Relaxed surfaces of CsSb3Si27 (Cmmm)

Miller indices refer to the conventional cell with roughly a = 11.6 Å, b = 63.8 Å, c = 3.9 Å. A slab's termination, or an adsorbate's site, needn't be the most stable one. Unless it was free, the lattice is the bulk crystal's, which may come from another functional.

A (241) slab (8 Cs, 24 Sb and 216 Si atoms), relaxed in r2SCAN with the first 84 atoms held:
248
Lattice="13.8893 0 0 -2.5857 32.4585 0 0 0 28.3762" pbc="T T F"
Si 8.441 2.569 12.4
Si 11.127 5.395 12.43
Si -0.11 8.232 12.439
Si 2.586 10.975 12.459
Si 5.268 13.738 12.473
Si 7.937 16.523 12.484
Si 10.62 19.285 12.498
Si -0.561 22.02 12.525
Si 2.105 24.881 12.548
Sb 4.765 27.966 12.613
Si 1.496 4.146 12.719
Si 4.204 6.804 12.731
Si 6.871 9.551 12.731
Si 9.53 12.336 12.735
Si 12.213 15.093 12.748
Si 1.01 17.85 12.765
Si 3.675 20.656 12.776
Si 6.362 23.435 12.797
Si 9.095 26.076 12.822
Cs 7.734 30.606 12.801
Sb 13.061 0.981 12.87
Si 3.021 2.543 13.447
Sb -0.945 27.638 13.399
Si 5.754 5.184 13.472
Si 8.441 7.963 13.493
Si 11.106 10.769 13.504
Si -0.097 13.525 13.521
Si 2.586 16.282 13.534
Si 5.245 19.067 13.538
Si 7.912 21.814 13.538
Si 10.62 24.473 13.55
Cs 1.796 30.471 13.468
Sb 7.351 0.653 13.656
Si 10.011 3.738 13.72
Si 12.677 6.599 13.744
Si 1.496 9.334 13.77
Si 4.179 12.096 13.785
Si 6.848 14.881 13.796
Si 9.53 17.644 13.81
Si 12.226 20.387 13.83
Si 0.989 23.224 13.839
Si 3.675 26.05 13.869
Sb 1.641 0.649 14.507
Si 11.681 2.312 14.584
Si 0.406 5.116 14.56
Si 3.102 7.801 14.568
Si 5.775 10.552 14.574
Si 8.441 13.335 14.581
Si 11.124 16.095 14.596
Si -0.074 18.849 14.615
Si 2.586 21.668 14.625
Si 5.246 24.459 14.631
Si 4.691 3.52 14.797
Si 7.351 6.311 14.802
Si 10.01 9.13 14.812
Si 12.702 11.884 14.832
Si 1.496 14.644 14.846
Si -1.745 25.667 14.844
Si 4.161 17.427 14.853
Si 6.835 20.178 14.86
Si 9.53 22.863 14.867
Sb 8.295 27.33 14.92
Si 6.261 1.929 15.558
Si 8.947 4.755 15.589
Si 11.6 7.592 15.598
Si 0.406 10.335 15.617
Si 3.088 13.098 15.632
Si 5.758 15.883 15.642
Si 8.441 18.645 15.657
Si 11.149 21.38 15.684
Si -0.075 24.241 15.707
Sb 2.586 27.326 15.772
Si 13.206 3.506 15.878
Si 2.025 6.164 15.889
Si 4.691 8.911 15.89
Si 7.351 11.696 15.893
Si 10.033 14.453 15.907
Si -1.169 17.21 15.923
Si 1.496 20.016 15.935
Sb 10.881 0.341 16.028
Si 4.182 22.795 15.955
Si 6.916 25.436 15.981
Cs 5.554 29.966 15.959
Sb 10.765 26.998 16.557
Sb -0.715 28.163 8.138
Si 1.52 4.334 8.221
Si 4.099 7.086 8.22
Si 9.456 12.458 8.262
Si 0.91 17.95 8.309
Si 6.402 23.45 8.35
Si 0.664 24.143 8.367
Sb 7.087 2.473 8.467
Si 8.625 4.656 8.504
Si 3.873 13.461 8.673
Si 9.222 18.953 8.677
Si 6.789 9.766 8.949
Si 12.537 7.898 8.955
Si 0.213 9.552 8.955
Si 12.126 15.228 8.953
Si 3.63 20.715 9.01
Si 2.474 25.543 8.97
Si 5.522 14.981 9.068
Si 10.885 20.456 9.084
Si 9.342 26.12 9.121
Cs 10.709 31.01 9.054
Si 3.532 5.071 9.343
Si -0.25 5.814 9.287
Si 2.353 8.552 9.287
Si 7.7 14.035 9.319
Si -0.821 19.535 9.349
Si 4.722 24.987 9.331
Sb 7.654 27.982 9.259
Si 8.989 10.41 9.432
Si 5.003 11.438 9.388
Si 10.352 16.932 9.416
Si 1.873 22.339 9.445
Si 11.636 26.602 9.427
Cs 4.296 30.549 9.372
Sb 1.412 1.99 9.474
Si 6.093 7.601 9.488
Si 11.476 13.03 9.477
Si 0.434 15.89 9.471
Si 2.948 18.521 9.509
Si 5.824 21.424 9.532
Si 10.262 3.603 9.64
Si 8.406 24.02 9.644
Sb 1.527 27.852 9.891
Si 5.215 3.442 10.107
Sb 9.201 1.332 10.206
Si 10.621 8.685 10.199
Si -0.67 11.412 10.226
Si 2.107 14.188 10.199
Si 7.465 19.694 10.221
Si -0.85 24.885 10.222
Si 7.783 6.008 10.266
Si 4.679 16.918 10.257
Si 10.068 22.373 10.311
Si 12.244 4.404 10.594
Si 3.643 9.979 10.643
Si 1.036 7.192 10.704
Si 8.993 15.477 10.666
Si 0.482 20.951 10.714
Si 5.914 26.595 10.669
Si 6.428 12.673 10.759
Si 11.768 18.187 10.784
Si 3.193 23.732 10.804
Sb 3.82 1.482 11.148
Si 0.002 2.927 11.398
Si 2.658 5.687 11.441
Si 5.235 8.487 11.477
Si 7.997 11.135 11.482
Si 10.609 13.984 11.467
Si -0.533 16.67 11.508
Si 2.099 19.484 11.508
Si 4.833 22.252 11.539
Si 7.449 25.054 11.537
Si 6.835 4.266 11.618
Si 9.525 7.01 11.552
Si 12.165 9.797 11.634
Si 0.982 12.543 11.568
Si 6.322 18.068 11.586
Si 11.722 23.479 11.625
Si 0.429 26.263 11.64
Sb 10.605 27.819 11.592
Si 3.629 15.293 11.661
Si 8.964 20.796 11.692
Si 0.752 1.847 16.671
Si 3.552 4.561 16.728
Si 6.299 7.34 16.655
Si 11.654 12.873 16.709
Si 3.112 18.406 16.73
Si 8.481 23.774 16.745
Si 7.795 3.154 16.79
Si 10.453 6.037 16.842
Si 8.94 10.121 16.781
Si 0.428 15.637 16.804
Si 5.759 21.15 16.804
Cs -0.447 29.846 16.841
Si -0.69 8.71 16.871
Si 1.949 11.51 16.867
Si 4.693 14.231 16.916
Si 7.307 17.055 16.889
Si 10.1 19.718 16.938
Si -1.208 22.609 16.892
Si 1.498 25.407 17.043
Sb 5.279 0.303 17.288
Si 11.955 4.456 17.62
Si 3.519 9.98 17.609
Si 8.9 15.552 17.623
Si 0.367 21.095 17.647
Si 9.332 1.674 17.724
Si 0.906 7.209 17.688
Si 6.278 12.698 17.711
Si 11.65 18.179 17.75
Si 3.035 23.78 17.783
Si 5.172 5.764 18.038
Sb 13.127 0.274 18.101
Si 2.228 3.038 18.096
Si 7.787 8.467 18.13
Si 10.571 11.287 18.125
Si 7.487 22.12 18.138
Si 10.017 24.918 18.105
Sb 6.094 26.774 18.126
Si -0.663 13.957 18.153
Si 2.026 16.835 18.161
Si 4.687 19.473 18.168
Si 6.841 4.143 18.698
Si 5.034 24.528 18.727
Si 9.399 6.748 18.85
Si 12.288 9.647 18.84
Si 0.995 12.265 18.911
Si 3.698 15.121 18.893
Si 6.458 17.893 18.931
Si 9.044 20.423 18.931
Si 11.806 23.395 18.93
Si 13.294 5.94 18.996
Si 2.189 8.648 19.045
Si 4.919 11.257 18.981
Si 7.684 14.081 18.982
Si -0.825 19.595 18.986
Sb 7.556 0.201 19.115
Si 10.591 3.169 19.061
Si 10.224 16.846 19.083
Si 1.692 22.363 19.125
Sb 0.246 26.225 19.113
Si 3.508 1.349 19.279
Si 0.18 3.759 19.282
Si 4.358 7.696 19.276
Si 11.246 14.71 19.338
Si 2.7 20.219 19.339
Si 5.768 2.105 19.351
Si 11.2 21.177 19.396
Si 11.525 7.522 19.538
Si 3.164 12.925 19.592
Si 9.76 13.015 19.636
Si 5.884 15.705 19.57
Si 6.028 9.206 19.654
Si 1.229 18.519 19.745
Si 6.685 23.504 19.89
Sb 8.224 25.701 19.871
Si 12.587 2.095 19.993
Si 8.843 4.691 19.995
Si 0.438 10.221 20.033
Cs 2.958 28.966 19.992
Si 8.505 18.422 20.123
Si -0.042 23.883 20.216
Sb -0.074 31.8 20.178
Cs 11.154 28.698 20.289

A (311) slab (8 Cs, 24 Sb and 216 Si atoms), relaxed in r2SCAN with the first 98 atoms held:
248
Lattice="16.3888 0 0 -6.8091 31.8414 0 0 0 28.1413" pbc="T T F"
Si -0.153 13.384 11.941
Si 5.306 13.412 11.938
Si 10.765 13.385 11.932
Si -2.888 16.09 12.053
Si 2.571 16.114 12.05
Si 8.041 16.114 12.057
Si -0.168 18.817 12.159
Si 5.306 18.822 12.17
Si 10.78 18.816 12.181
Si 2.56 21.513 12.271
Si 8.053 21.511 12.301
Si -2.888 21.566 12.288
Si 5.306 24.142 12.398
Si -0.15 24.291 12.412
Si 10.762 24.292 12.398
Si 7.984 26.885 12.461
Si -2.888 27.065 12.524
Si 2.629 26.88 12.571
Si 14.793 3.907 12.842
Si 3.921 3.722 12.889
Si 9.438 3.902 12.951
Si 1.183 6.496 13.001
Si 6.659 6.496 13.015
Si 12.115 6.645 13.014
Si 3.921 9.221 13.125
Si -1.527 9.275 13.142
Si 9.369 9.276 13.112
Si 6.641 11.971 13.232
Si 12.115 11.966 13.243
Si 1.2 11.97 13.254
Si -1.539 14.673 13.362
Si 3.921 14.697 13.36
Si 9.38 14.673 13.355
Si 1.185 17.403 13.472
Si 6.656 17.402 13.48
Si 12.115 17.376 13.475
Si -1.558 20.104 13.576
Si 3.921 20.11 13.592
Si 9.4 20.103 13.608
Sb 6.353 28.481 13.647
Si 1.164 22.794 13.682
Si 6.678 22.792 13.733
Si -4.273 22.865 13.71
Si 3.921 25.399 13.819
Si -1.557 25.6 13.813
Si 9.399 25.599 13.843
Cs 9.138 31.266 13.821
Sb 13.162 2.215 13.887
Sb -4.273 28.633 13.958
Sb 2.536 2.037 14.183
Si -0.181 5.07 14.329
Si 5.252 5.071 14.298
Si 10.73 5.271 14.322
Sb 1.489 28.455 14.255
Cs -1.296 31.245 14.32
Si 2.536 7.805 14.431
Si 7.973 7.878 14.408
Sb 8.298 2.189 14.494
Si 13.487 7.876 14.46
Si 5.251 10.567 14.533
Si 10.73 10.56 14.549
Si -0.18 10.566 14.565
Si 2.536 13.294 14.666
Si 7.994 13.268 14.661
Si 13.466 13.267 14.669
Si -0.199 15.997 14.779
Si 5.27 15.997 14.786
Si 10.73 15.973 14.781
Si -2.938 18.7 14.887
Si 2.536 18.704 14.899
Si 8.009 18.699 14.91
Si -0.211 21.395 14.999
Si 5.282 21.394 15.029
Si 10.73 21.449 15.017
Si 2.536 24.025 15.127
Si -2.92 24.174 15.141
Si 7.992 24.174 15.127
Si 5.213 26.768 15.19
Si -0.142 26.763 15.299
Si -5.659 26.948 15.253
Si 1.15 3.605 15.617
Si 12.022 3.79 15.57
Si 6.667 3.785 15.68
Si 3.889 6.378 15.743
Si 14.801 6.379 15.729
Si 9.345 6.528 15.743
Si 6.598 9.159 15.841
Si 1.15 9.104 15.853
Si 12.091 9.157 15.871
Si 9.345 11.848 15.971
Si -1.57 11.853 15.983
Si 3.871 11.854 15.96
Si 1.15 14.58 16.089
Si 6.61 14.556 16.084
Si 12.08 14.556 16.091
Si -1.585 17.286 16.2
Si 3.886 17.285 16.209
Si 9.345 17.258 16.203
Cs 6.073 3.999 6.083
Sb -3.495 28.568 8.562
Sb 8.768 2.913 8.686
Sb 3.343 2.782 8.784
Si 10.422 4.942 8.783
Si 14.021 8.569 8.838
Si 2.201 7.632 8.942
Si 5.786 11.262 9.006
Si 5.83 5.956 9.064
Si 13.084 13.086 9.104
Si 4.841 15.809 9.174
Si 8.504 19.388 9.34
Si 0.288 16.703 9.371
Si -0.49 26.424 9.445
Si 7.45 7.497 9.497
Si -0.63 21.129 9.504
Si 7.636 23.93 9.514
Si 0.65 6.017 9.561
Si -3.337 18.425 9.561
Si -0.81 10.11 9.678
Si 11.518 11.441 9.668
Si 4.958 26.582 9.741
Si 7.318 12.873 9.765
Si 3.258 14.168 9.833
Si 6.916 4.097 9.992
Si 11.41 16.827 9.959
Si 1.538 3.928 10.148
Si 1.896 18.233 10.059
Si -5.101 27.473 10.088
Si 9.482 6.567 10.237
Si -1.456 6.836 10.195
Si 10.093 20.958 10.154
Si 6.1 22.285 10.187
Si 3.963 6.73 10.272
Si 12.318 9.358 10.332
Si -2.111 24.906 10.25
Si 1.246 9.27 10.381
Si 6.634 9.499 10.391
Si 4.063 12.069 10.448
Si 3.325 25.045 10.425
Si 11.77 4.34 10.505
Si -1.626 12.127 10.516
Si 9.416 12.09 10.488
Si 12.187 14.718 10.605
Si 1.177 14.882 10.6
Si 6.547 14.906 10.591
Cs 1.652 31.347 10.596
Cs -4.405 31.445 10.629
Si 3.982 17.431 10.701
Si -1.507 17.491 10.732
Si 9.363 17.635 10.72
Sb -1.57 28.439 10.702
Si -4.216 20.181 10.845
Si 6.797 20.165 10.821
Si 1.129 20.305 10.811
Si 3.957 22.868 10.898
Sb 9.246 28.562 10.933
Sb 5.181 2.413 10.973
Si -1.372 22.834 10.96
Si 9.3 22.998 10.956
Si 6.633 25.482 11.028
Si 1.174 25.712 11.07
Si -4.159 25.651 11.168
Si 13.563 5.423 11.508
Sb 4.343 28.493 11.464
Si 2.705 5.286 11.649
Si 8.075 5.256 11.624
Si 10.786 8.023 11.598
Sb 0.217 2.39 11.74
Si 5.3 8.017 11.704
Sb 11.123 2.229 11.778
Si -0.156 7.974 11.79
Si 2.593 10.681 11.755
Si 8.07 10.67 11.815
Si 13.503 10.674 11.888
Si 1.148 19.996 16.253
Si 6.58 20 16.327
Si 12.058 19.989 16.386
Si -1.582 22.696 16.352
Si 9.351 22.653 16.437
Sb -1.955 28.28 16.401
Sb 3.528 28.441 16.364
Si 3.865 22.647 16.543
Si -4.443 25.384 16.492
Si 6.576 25.414 16.517
Si 1.088 25.247 16.634
Sb 10.308 2.177 16.677
Si 2.421 5.019 16.973
Si 13.477 4.958 17.071
Si 8.018 5.188 17.114
Sb 5.404 2.108 17.209
Si 5.351 7.672 17.185
Si -0.366 7.836 17.182
Si 10.694 7.802 17.243
Sb 9.47 28.257 17.168
Si 13.522 10.365 17.331
Si 2.478 10.489 17.297
Si 7.854 10.505 17.32
Sb -0.168 2.231 17.44
Si 5.288 13.035 17.422
Si -0.231 13.179 17.409
Si 10.669 13.239 17.44
Si -2.915 15.788 17.541
Si 2.464 15.953 17.536
Cs -4.141 31.067 17.512
Cs 6.19 31.165 17.545
Si 8.104 15.764 17.551
Si -0.112 18.543 17.625
Si 2.881 26.33 17.637
Si 11.326 5.625 17.717
Si 5.235 18.58 17.653
Si 10.587 18.601 17.693
Si 8.017 21.171 17.751
Si 2.333 21.312 17.809
Si -2.984 21.401 17.76
Si 0.373 5.764 17.891
Si -0.282 23.834 17.947
Si 10.688 23.94 17.869
Si 5.169 24.103 17.904
Si 8.551 8.385 17.954
Si 4.558 9.712 17.988
Si -3.276 26.742 17.993
Si 3.363 3.197 18.053
Si 12.755 12.437 18.082
Si 7.735 26.573 18.149
Si 3.241 13.843 18.182
Si 11.393 16.502 18.309
Si 9.693 4.088 18.4
Si 7.333 17.797 18.377
Si 3.133 19.229 18.473
Si -0.928 20.56 18.463
Si 7.015 6.74 18.628
Si -1.108 9.541 18.637
Si 1.599 12.245 18.58
Si 7.201 23.173 18.645
Si -2.387 24.653 18.58
Si 15.141 4.246 18.696
Si 6.146 11.282 18.801
Si -2.025 13.967 18.77
Si 9.81 14.861 18.967
Si 1.567 17.585 19.038
Si 8.865 19.408 19.135
Si 8.821 24.714 19.077
Si -3.939 23.038 19.199
Si 0.63 22.101 19.303
Si 4.229 25.728 19.358
Sb -5.081 27.888 19.357
Sb 5.883 27.757 19.455
Sb 1.757 2.102 19.579
Cs 8.578 26.671 22.058

A (221) slab (8 Cs, 24 Sb and 216 Si atoms), relaxed in r2SCAN with the first 94 atoms held:
248
Lattice="13.8893 0 0 -4.7652 31.9749 0 0 0 29.0673" pbc="T T F"
Si 1.999 12.712 12.194
Si 7.351 23.533 12.207
Si 6.261 8.571 12.311
Sb 10.881 1.561 12.381
Si -2.253 19.514 12.352
Si -0.684 9.962 12.452
Si 4.655 20.861 12.464
Si 3.575 5.803 12.565
Si 8.944 16.772 12.605
Cs 3.375 30.71 12.592
Si 10.498 7.238 12.695
Si 1.982 18.122 12.73
Sb 0.406 28.064 12.666
Si 0.841 3.172 12.8
Si 6.261 14.024 12.863
Si -2.254 24.988 12.906
Si 7.832 4.389 12.955
Si -0.684 15.352 12.998
Si 3.596 11.254 13.131
Si 4.736 26.204 13.061
Sb 5.171 1.312 13.195
Si 8.969 22.138 13.166
Si 10.523 12.605 13.256
Si 2.003 23.573 13.296
Cs -2.562 30.641 13.269
Si 0.922 8.515 13.397
Si 6.261 19.414 13.409
Si 7.831 9.862 13.509
Sb 8.586 27.816 13.48
Si -0.684 20.806 13.55
Si 12.116 5.843 13.654
Si 3.578 16.664 13.667
Si 5.171 7.056 13.777
Si 10.54 18.012 13.816
Si 0.909 13.892 13.932
Si 6.261 24.681 13.943
Sb 13.351 1.392 14.043
Si 9.502 3.055 13.955
Si 2.511 4.278 14.047
Si 7.854 15.268 14.072
Si -0.684 26.282 14.105
Si 12.116 11.141 14.191
Si 3.553 22.034 14.194
Si 5.171 12.523 14.331
Si 9.42 8.409 14.442
Si -3.37 23.466 14.354
Si 0.886 19.3 14.465
Si 2.512 9.751 14.603
Si 7.867 20.642 14.625
Si 6.768 5.586 14.713
Si -1.773 16.529 14.737
Si -0.155 7.018 14.873
Si 5.171 17.91 14.877
Si 4.082 2.77 14.962
Si 9.434 13.784 14.996
Si 0.887 24.774 15.02
Sb 3.936 27.659 15.025
Si 11.026 4.371 15.125
Si 2.489 15.16 15.135
Si 7.786 25.996 15.112
Si 6.747 11.039 15.251
Si -1.773 21.996 15.29
Si -0.18 12.387 15.4
Si 5.171 23.208 15.413
Si 4.082 8.246 15.517
Sb 8.702 1.236 15.587
Si 9.457 19.19 15.559
Si 11.026 9.637 15.658
Si 2.476 20.536 15.671
Si 1.395 5.478 15.771
Si 6.765 16.447 15.811
Cs 1.195 30.385 15.798
Si 8.318 6.913 15.902
Si -0.198 17.798 15.936
Sb -1.773 27.739 15.872
Si 12.551 2.847 16.007
Si 4.082 13.699 16.07
Si 9.456 24.663 16.113
Si 5.652 4.064 16.161
Si 11.026 15.028 16.204
Si 1.416 10.929 16.337
Si 2.557 25.879 16.267
Sb 2.992 0.988 16.401
Si 6.79 21.813 16.372
Si 8.343 12.28 16.462
Si -0.177 23.248 16.503
Cs 9.147 30.317 16.476
Si 12.632 8.19 16.603
Si 4.082 19.089 16.616
Si 5.651 9.537 16.715
Sb 6.406 27.491 16.686
Si -2.863 20.481 16.757
Si 9.937 5.519 16.86
Si 1.399 16.339 16.874
Sb 8.725 28.013 8.319
Si 2.187 17.937 8.376
Si 10.232 18.742 8.403
Si 1.107 4.788 8.586
Si 6.572 9.675 8.554
Si 10.494 12.302 8.762
Si 2.019 23.107 8.839
Si 10.013 23.958 8.803
Sb -0.375 2.557 8.938
Si 4.972 8.105 8.869
Si -1.897 20.236 8.931
Cs 6.534 31.156 9.042
Si 7.993 4.547 9.055
Si 10.898 7.44 9.08
Si 0.965 9.882 9.129
Si 4.725 13.484 9.087
Si -0.7 15.194 9.223
Si 0.323 19.503 9.189
Si 8.692 8.821 9.282
Si -1.972 25.298 9.257
Si 6.076 6.071 9.436
Si 6.532 14.888 9.37
Si 4.936 25.917 9.389
Sb 3.248 27.774 9.37
Cs 0.003 30.351 9.425
Si -0.757 8.11 9.547
Si -2.507 16.864 9.49
Si 4.37 18.674 9.582
Si 10.21 5.155 9.715
Si 8.729 13.976 9.665
Si 1.514 15.957 9.679
Si 6.247 20.315 9.652
Si 0.3 24.741 9.68
Si 7.216 26.487 9.685
Sb 7.768 2.198 9.858
Si 2.726 3.88 9.917
Si 5.794 11.522 9.874
Si -1.384 13.036 9.982
Si -2.677 22.27 9.974
Sb -2.848 27.72 9.98
Si 2.992 8.851 10.096
Si 8.525 19.54 10.054
Si 3.992 23.858 10.088
Si 9.993 10.493 10.302
Si 1.517 21.24 10.313
Si 0.394 6.182 10.396
Si 5.753 16.902 10.437
Si 11.729 3.458 10.642
Si 3.056 14.274 10.628
Si 8.604 24.836 10.625
Si 7.479 7.41 10.722
Si -1.125 18.301 10.711
Sb 1.757 1.69 10.802
Si 4.738 4.684 10.814
Si 0.322 11.456 10.87
Si 9.99 15.566 10.885
Si 5.679 22.31 10.919
Si 1.496 26.484 10.857
Si 11.473 8.846 11.218
Si 7.339 12.775 11.169
Si -1.201 23.615 11.249
Si 3.059 19.688 11.282
Si 4.63 10.065 11.355
Si 9.949 20.91 11.411
Si 8.979 5.878 11.612
Si 2.049 7.314 11.621
Si 0.434 16.844 11.612
Si 7.343 18.181 11.632
Si 6.238 3.117 11.736
Sb 6.216 27.877 11.714
Si 11.581 14.143 11.844
Si -0.688 4.741 11.909
Si 4.616 15.476 11.939
Si 3.069 25.074 11.882
Si 9.964 26.291 11.867
Si 8.907 11.375 12.143
Si 0.46 22.255 12.146
Si 2.938 6.796 16.922
Si 8.381 17.676 16.924
Si -1.218 13.576 17.128
Si 7.323 2.761 17.2
Si 0.329 3.977 17.185
Si 5.707 14.909 17.224
Si 4.086 24.311 17.158
Si -2.84 25.934 17.331
Sb 11.071 1.174 17.353
Si 9.945 10.87 17.436
Si 1.349 21.737 17.446
Si 2.964 12.208 17.455
Si 8.308 23.174 17.455
Si 7.339 8.141 17.656
Si -1.232 18.986 17.712
Si 4.599 5.436 17.819
Si 0.339 9.364 17.786
Si 5.814 20.206 17.85
Si 9.949 16.277 17.898
Si 11.608 6.742 18.149
Si 1.902 2.568 18.21
Si 7.298 13.486 18.182
Si 3.076 17.595 18.198
Si 9.808 21.641 18.345
Si -1.34 24.368 18.254
Sb 1.641 27.362 18.266
Si 8.683 4.216 18.442
Si 4.524 10.751 18.356
Si 0.342 14.778 18.439
Si 5.558 25.594 18.425
Si 11.535 12.15 18.63
Si 3.005 22.869 18.671
Si 1.881 7.811 18.755
Si 7.294 18.559 18.766
Si -0.594 5.194 18.979
Si 8.763 9.512 19.014
Si 0.406 20.2 18.972
Sb 6.246 1.331 19.088
Si 6.075 6.781 19.093
Si 4.782 16.015 19.086
Si -2.396 17.53 19.194
Si 0.672 25.172 19.15
Sb 9.519 26.854 19.209
Si 10.072 2.564 19.383
Si 3.098 4.31 19.388
Si 11.041 8.737 19.415
Si 1.884 13.095 19.388
Si 8.558 15.075 19.402
Si 7.077 23.897 19.353
Si -0.972 10.378 19.485
Si 4.155 20.941 19.52
Si 5.905 12.188 19.577
Si -2.678 22.98 19.631
Cs -1.37 30.676 19.643
Sb 0.15 1.277 19.697
Si 12.351 3.135 19.678
Si 10.756 14.164 19.698
Si 5.37 3.753 19.81
Si 4.098 13.857 19.844
Si 8.595 20.231 19.786
Si 3.075 9.549 19.878
Si 2.433 19.17 19.939
Si -1.327 15.568 19.98
Si 6.389 21.612 19.987
Si 9.294 24.504 20.012
Cs 5.989 29.87 20.025
Si 5.295 8.816 20.137
Sb 3.773 26.495 20.13
Si 1.379 5.944 20.228
Si -1.574 20.946 20.198
Si 7.274 5.094 20.265
Si 6.794 16.749 20.305
Si 10.715 19.377 20.513
Si 2.291 24.264 20.481
Sb 8.562 1.039 20.748
Si 7.056 10.309 20.664
Si 1.211 11.115 20.691

A (151) slab (6 Cs, 18 Sb and 162 Si atoms), relaxed in r2SCAN with the first 70 atoms held:
186
Lattice="12.1452 0 0 -2.957 33.1195 0 0 0 26.9705" pbc="T T F"
Si 1.678 4.125 11.501
Si 7.16 19.559 11.488
Si 8.358 11.157 11.614
Si 9.513 2.671 11.7
Si 9.011 18.145 11.73
Si 10.165 9.659 11.816
Si 11.363 1.257 11.942
Si 4.701 16.691 11.929
Si 5.914 8.218 12.04
Si 4.13 32.749 12.104
Si 7.716 6.72 12.241
Si 6.537 15.227 12.152
Si 1.088 22.37 12.302
Sb 5.748 23.908 12.25
Si 2.266 13.757 12.36
Sb 1.711 29.489 12.445
Si 6.04 31.392 12.383
Si 3.496 5.252 12.468
Si 2.884 20.848 12.494
Si 4.092 12.283 12.576
Si 5.291 3.733 12.66
Si -1.361 19.362 12.707
Si -0.159 10.793 12.786
Cs -1.061 26.657 12.787
Si 1.069 2.323 12.903
Si 0.465 17.876 12.919
Si 1.663 9.316 12.999
Si 2.842 0.772 13.078
Si 8.374 16.346 13.122
Si 9.541 7.851 13.211
Sb 8.572 23.642 13.168
Si 10.191 14.877 13.337
Si 7.783 32.599 13.346
Si 11.363 6.372 13.424
Si 5.914 13.419 13.547
Si 4.794 21.846 13.455
Si -2.618 31.064 13.516
Si 7.086 4.914 13.634
Si 6.537 20.312 13.624
Si 8.904 3.445 13.848
Si 7.736 11.94 13.76
Sb 5.748 29.268 13.803
Si 2.29 19.019 13.893
Si 3.47 10.475 13.971
Si 4.668 1.915 14.052
Si 4.063 17.468 14.068
Si 5.291 8.998 14.185
Cs 3.236 26.253 14.183
Si 6.494 0.429 14.264
Si -0.159 16.058 14.311
Si 1.04 7.508 14.394
Si 1.637 14.539 14.503
Sb 0.465 23.421 14.525
Si -0.709 32.062 14.477
Si 2.866 6.034 14.61
Si 8.281 21.518 14.588
Si 9.562 13.071 14.73
Sb 8.572 29.002 14.72
Si 1.088 30.54 14.668
Si 10.74 4.564 14.819
Si -0.782 11.573 14.93
Si 10.19 20.161 14.867
Si 0.432 3.1 15.041
Si 5.914 18.534 15.028
Si 8.266 1.646 15.24
Si 7.112 10.132 15.154
Si 7.765 17.12 15.27
Si 8.919 8.633 15.356
Si 10.117 0.231 15.482
Si 3.454 15.666 15.469
Cs 0.757 32.566 6.616
Si 1.46 22.595 8.25
Si 7.79 16.205 8.548
Si 9.694 19.93 8.463
Si 11.872 2.841 8.646
Si 8.923 7.616 8.601
Si 10.715 11.258 8.624
Sb 7.163 24.778 8.639
Si 7.929 0.188 8.755
Si 3.958 15.223 8.849
Sb 3.569 31.138 8.924
Si 5.14 6.742 9.006
Si 5.678 16.808 9.08
Si -0.107 20.715 9.089
Si 6.868 8.318 9.22
Si 2.748 10.318 9.16
Si 3.963 1.805 9.319
Si 3.713 22.162 9.322
Si 9.446 17.69 9.432
Sb 9.735 24.561 9.414
Si 7.033 32.622 9.379
Si 10.555 9.042 9.548
Si 1.855 2.852 9.611
Si 0.669 11.357 9.601
Si 5.284 13.536 9.572
Si 11.962 0.694 9.732
Si 6.436 5.015 9.697
Si -1.364 32.213 9.69
Si 1.4 19.15 9.81
Si 6.1 22.721 9.785
Si 7.442 14.303 9.912
Si 8.591 5.778 10.018
Si 7.982 21.113 9.957
Cs 4.354 27.45 10.008
Si 9.247 12.714 10.112
Si 10.417 4.238 10.212
Si -1.025 16.243 10.164
Si 0.2 7.717 10.299
Sb 7.123 30.236 10.261
Si 4.503 11.475 10.386
Si 3.458 20.069 10.355
Si 5.731 2.929 10.489
Si 5.256 18.547 10.54
Sb 2.094 23.928 10.493
Si 6.437 10.1 10.644
Si 7.646 1.488 10.723
Si 2.264 8.667 10.791
Si 1.051 17.069 10.78
Si 3.387 0.083 10.867
Si 2.891 15.567 10.94
Si 9.498 22.533 10.997
Si 4.059 7.104 11.079
Sb -2.197 30.171 11.083
Si 2.286 31.666 11.112
Si 10.766 14.14 11.174
Si -0.153 5.601 11.282
Si -0.711 21.198 11.343
Si 0.45 12.703 11.44
Si 4.683 7.088 15.53
Si 2.886 31.712 15.627
Si 5.285 14.19 15.689
Si 6.512 5.65 15.796
Si 1.073 12.686 15.891
Si -0.111 21.244 15.859
Sb 4.372 22.74 15.887
Si 2.242 4.224 16.031
Si 4.822 30.378 15.973
Si 1.746 19.708 16.104
Si 4.081 2.722 16.191
Si 2.868 11.124 16.18
Si 9.632 18.302 16.247
Si 10.841 9.691 16.327
Si 12.022 1.243 16.43
Si -0.599 16.862 16.481
Sb 0.081 28.982 16.477
Si 0.629 8.316 16.584
Si -1.283 32.842 16.616
Si 4.932 12.074 16.672
Sb 7.198 22.674 16.709
Si 6.158 3.548 16.806
Si 6.861 15.553 16.758
Si 8.031 7.077 16.858
Si 8.687 14.013 16.952
Cs -2.178 25.46 16.962
Si 6.338 31.798 17.014
Si 9.836 5.487 17.058
Si 3.732 0.641 17.16
Si 5.316 19.097 17.238
Si 8.22 30.189 17.186
Si -1.304 14.776 17.273
Si 3.539 20.698 17.28
Si -0.152 6.255 17.399
Si 4.463 8.434 17.37
Si 6.723 10.749 17.422
Si 3.277 16.939 17.359
Si 7.831 2.101 17.538
Si 7.288 20.288 17.591
Sb 4.586 28.349 17.556
Si -1.538 30.749 17.649
Si 1.169 17.986 17.652
Si 2.384 9.473 17.81
Si 10.41 11.473 17.751
Si 11.599 2.983 17.89
Si 2.282 32.196 17.881
Si -0.007 13.048 17.965
Sb -1.394 21.772 18.046
Si 1.174 4.568 18.121
Si 9.349 19.603 18.215
Si 6.563 8.533 18.347
Si 5.405 16.95 18.324
Sb 7.157 28.132 18.332
Si 9.488 3.586 18.423
Si 8.355 12.175 18.37
Si 4.626 32.981 18.507
Si 0.716 30.315 18.72
Cs 1.418 20.345 20.355
